Relaxed surfaces of TaRu3 (Pm-3m)

Miller indices refer to the conventional cell with roughly a = 3.9 Å. A slab's termination, or an adsorbate's site, needn't be the most stable one. Unless it was free, the lattice is the bulk crystal's, which may come from another functional.

A (111) slab (12 Ru and 4 Ta atoms), relaxed in RPBE:
16
Lattice="5.5385 0 0 2.7692 4.7964 0 0 0 21.6832" pbc="T T F"
Ru 2.769 0.004 7.511
Ru 1.388 2.396 7.511
Ru 4.15 2.396 7.511
Ta 0 0 7.61
Ru 1.378 0.796 9.685
Ru 4.161 0.796 9.685
Ru 2.769 3.205 9.685
Ta 5.538 3.198 9.664
Ta 2.769 1.599 12.019
Ru 5.538 1.591 11.998
Ru 4.147 4.001 11.998
Ru 6.93 4.001 11.998
Ta 0 0 14.073
Ru 4.157 2.4 14.173
Ru 6.92 2.4 14.173
Ru 5.538 4.792 14.173

A (111) slab with CO added as an adsorbate (1 C, 1 O, 12 Ru and 4 Ta atoms), relaxed in RPBE with the first 8 atoms held:
18
Lattice="5.5385 0 0 2.7692 4.7964 0 0 0 21.6832" pbc="T T F"
Ru 2.769 0.004 6.261
Ru 1.388 2.396 6.261
Ru 4.15 2.396 6.261
Ta 0 0 6.36
Ru 1.378 0.796 8.435
Ru 4.161 0.796 8.435
Ru 2.769 3.205 8.435
Ta 5.538 3.198 8.414
Ru 5.538 1.575 10.715
Ru 4.137 4.003 10.715
Ru 6.939 4.002 10.715
Ta 2.769 1.595 10.808
Ta 2.769 4.791 12.79
Ru 4.182 2.409 12.975
Ru 6.894 2.409 12.974
Ru 5.538 4.758 12.974
C 2.769 1.592 14.316
O 2.77 1.594 15.522

A (111) slab with CO added as an adsorbate (1 C, 1 O, 12 Ru and 4 Ta atoms), relaxed in RPBE with the first 8 atoms held:
18
Lattice="5.5385 0 0 2.7692 4.7964 0 0 0 21.6832" pbc="T T F"
Ru 2.769 0.004 6.261
Ru 1.388 2.396 6.261
Ru 4.15 2.396 6.261
Ta 0 0 6.36
Ru 1.378 0.796 8.435
Ru 4.161 0.796 8.435
Ru 2.769 3.205 8.435
Ta 5.538 3.198 8.414
Ta 2.77 1.6 10.653
Ru 5.54 1.586 10.749
Ru 4.143 4.006 10.75
Ru 6.937 4.006 10.749
Ta 0.002 0.002 12.803
Ru 2.772 0.03 12.99
Ru 1.411 2.386 12.987
Ru 4.132 2.385 12.988
C 5.54 3.2 14.346
O 5.543 3.197 15.548

A (111) slab with CO added as an adsorbate (1 C, 1 O, 12 Ru and 4 Ta atoms), relaxed in RPBE with the first 8 atoms held:
18
Lattice="5.5385 0 0 2.7692 4.7964 0 0 0 21.6832" pbc="T T F"
Ru 2.769 0.004 6.261
Ru 1.388 2.396 6.261
Ru 4.15 2.396 6.261
Ta 0 0 6.36
Ru 1.378 0.796 8.435
Ru 4.161 0.796 8.435
Ru 2.769 3.205 8.435
Ta 5.538 3.198 8.414
Ru 5.539 1.543 10.723
Ru 4.155 3.953 10.725
Ru 6.922 3.953 10.725
Ta 2.77 1.565 10.783
Ta 2.77 4.789 12.802
Ru 1.39 2.387 12.903
Ru 4.146 2.386 12.903
Ru 5.539 4.745 13.107
C 2.759 0.249 14.975
O 2.752 0.424 16.129

A (111) slab (21 Ru and 7 Ta atoms), relaxed in r2SCAN:
28
Lattice="5.4754 0 0 2.7377 4.7418 0 0 0 28.3119" pbc="T T F"
Ru 2.738 0.01 7.508
Ru 1.377 2.366 7.508
Ru 4.098 2.366 7.508
Ta 0 0 7.596
Ru 1.371 0.791 9.651
Ru 4.105 0.791 9.651
Ru 2.738 3.159 9.651
Ta 5.475 3.161 9.667
Ta 2.738 1.581 11.939
Ru 5.475 1.579 11.918
Ru 4.105 3.952 11.918
Ru 6.845 3.952 11.918
Ta 0 0 14.156
Ru 2.738 0 14.156
Ru 1.369 2.371 14.156
Ru 4.107 2.371 14.156
Ru 1.368 0.79 16.393
Ru 4.108 0.79 16.393
Ru 2.738 3.163 16.393
Ta 5.475 3.161 16.372
Ta 2.738 1.581 18.645
Ru 5.475 1.583 18.661
Ru 4.108 3.95 18.661
Ru 6.842 3.95 18.661
Ta 0 0 20.716
Ru 4.115 2.376 20.804
Ru 6.836 2.376 20.804
Ru 5.475 4.732 20.804

A (110) slab (18 Ru and 6 Ta atoms), relaxed in r2SCAN with the first 8 atoms held:
24
Lattice="3.8717 0 0 0 5.4754 0 0 0 29.9573" pbc="T T F"
Ta 0 0 12.925
Ru 0 2.738 12.925
Ru 1.936 1.369 14.294
Ru 1.936 4.107 14.294
Ru 0 0 15.663
Ta 0 2.738 15.663
Ru 1.936 1.369 17.032
Ru 1.936 4.107 17.032
Ru 0 2.738 7.564
Ta 0 0 7.673
Ru 1.936 1.377 8.766
Ru 1.936 4.098 8.766
Ru 0 0 10.18
Ta 0 2.738 10.174
Ru 1.936 1.373 11.547
Ru 1.936 4.102 11.547
Ta 0 0 18.422
Ru 0 2.738 18.399
Ru 1.936 1.362 19.801
Ru 1.936 4.113 19.801
Ta 0 2.738 21.063
Ru 0 0 21.35
Ru 1.936 1.395 22.35
Ru 1.936 4.08 22.35

A (221) slab (48 Ru and 16 Ta atoms), relaxed in r2SCAN:
64
Lattice="5.4754 0 0 0 16.4261 0 0 0 25.2245" pbc="T T F"
Ru 1.391 1.282 7.599
Ru 4.084 1.282 7.599
Ru 2.738 7.233 8.192
Ru 0 15.525 8.178
Ta 0 7.2 8.321
Ta 2.738 15.532 8.278
Ru 1.384 4.988 8.814
Ru 4.091 4.988 8.814
Ru 1.379 13.251 8.83
Ru 4.096 13.251 8.83
Ru 0 2.75 9.221
Ru 2.738 10.994 9.41
Ta 2.738 2.685 9.467
Ta 0 10.951 9.531
Ru 1.374 8.695 9.935
Ru 4.101 8.695 9.935
Ru 1.367 0.46 10.036
Ru 4.108 0.46 10.036
Ta 2.738 6.42 10.64
Ru 0 6.387 10.67
Ta 0 14.614 10.685
Ru 2.738 14.601 10.685
Ru 1.373 4.113 11.297
Ru 4.102 4.113 11.297
Ru 1.376 12.318 11.296
Ru 4.1 12.318 11.296
Ta 2.738 10.033 11.921
Ru 2.738 1.824 11.998
Ta 0 1.869 11.957
Ru 0 10.046 11.956
Ru 1.371 7.762 12.564
Ru 4.104 7.762 12.564
Ru 1.371 15.964 12.66
Ru 4.104 15.964 12.66
Ru 2.738 5.476 13.227
Ta 0 5.431 13.267
Ru 0 13.681 13.269
Ta 2.738 13.694 13.304
Ru 1.373 3.188 13.927
Ru 4.102 3.188 13.927
Ru 1.376 11.408 13.928
Ru 4.1 11.408 13.928
Ta 0 9.112 14.54
Ru 2.738 9.126 14.54
Ru 0 0.914 14.554
Ta 2.738 0.881 14.584
Ru 1.367 6.84 15.189
Ru 4.108 6.84 15.189
Ru 1.374 15.031 15.289
Ru 4.101 15.031 15.289
Ta 0 12.776 15.694
Ta 2.738 4.615 15.757
Ru 2.738 12.733 15.815
Ru 0 4.551 16.004
Ru 1.384 2.313 16.41
Ru 4.091 2.313 16.41
Ru 1.379 10.475 16.394
Ru 4.096 10.475 16.394
Ta 0 0.1 16.903
Ta 2.738 8.195 16.946
Ru 2.738 0.067 17.032
Ru 0 8.202 17.047
Ru 1.391 6.019 17.625
Ru 4.084 6.019 17.625

A (211) slab (42 Ru and 14 Ta atoms), relaxed in r2SCAN:
56
Lattice="5.4754 0 0 0 13.4119 0 0 0 25.9642" pbc="T T F"
Ru 1.337 13.323 7.655
Ru 4.139 13.323 7.655
Ru 2.738 2.122 8.315
Ta 0 2.159 8.413
Ru 2.738 9.025 8.353
Ta 0 9.025 8.477
Ru 1.404 11.212 9.003
Ru 4.071 11.212 9.003
Ru 1.414 4.421 9.052
Ru 4.062 4.421 9.052
Ru 0 6.658 9.649
Ta 2.738 6.768 9.834
Ru 0 0.028 9.894
Ta 2.738 0.052 9.951
Ru 1.369 2.264 10.599
Ru 4.106 2.264 10.599
Ru 1.358 8.948 10.601
Ru 4.118 8.948 10.601
Ru 2.738 4.512 11.322
Ta 0 4.51 11.362
Ta 0 11.176 11.425
Ru 2.738 11.179 11.41
Ru 1.361 6.718 12.139
Ru 4.114 6.718 12.139
Ru 1.364 13.407 12.267
Ru 4.112 13.407 12.267
Ru 0 2.235 12.982
Ta 2.738 2.235 12.982
Ru 0 8.941 12.982
Ta 2.738 8.941 12.982
Ru 1.364 4.476 13.697
Ru 4.112 4.476 13.697
Ru 1.361 11.164 13.825
Ru 4.114 11.164 13.825
Ta 0 6.707 14.54
Ru 2.738 6.703 14.555
Ta 0 13.372 14.603
Ru 2.738 13.37 14.642
Ru 1.369 2.207 15.365
Ru 4.106 2.207 15.365
Ru 1.358 8.934 15.363
Ru 4.118 8.934 15.363
Ta 2.738 4.419 16.013
Ru 0 4.443 16.07
Ta 2.738 11.115 16.131
Ru 0 11.224 16.315
Ru 1.414 0.05 16.912
Ru 4.062 0.05 16.912
Ru 1.404 6.67 16.961
Ru 4.071 6.67 16.961
Ta 0 8.858 17.487
Ta 0 2.312 17.551
Ru 2.738 2.349 17.649
Ru 2.738 8.858 17.611
Ru 1.337 4.559 18.309
Ru 4.139 4.559 18.309
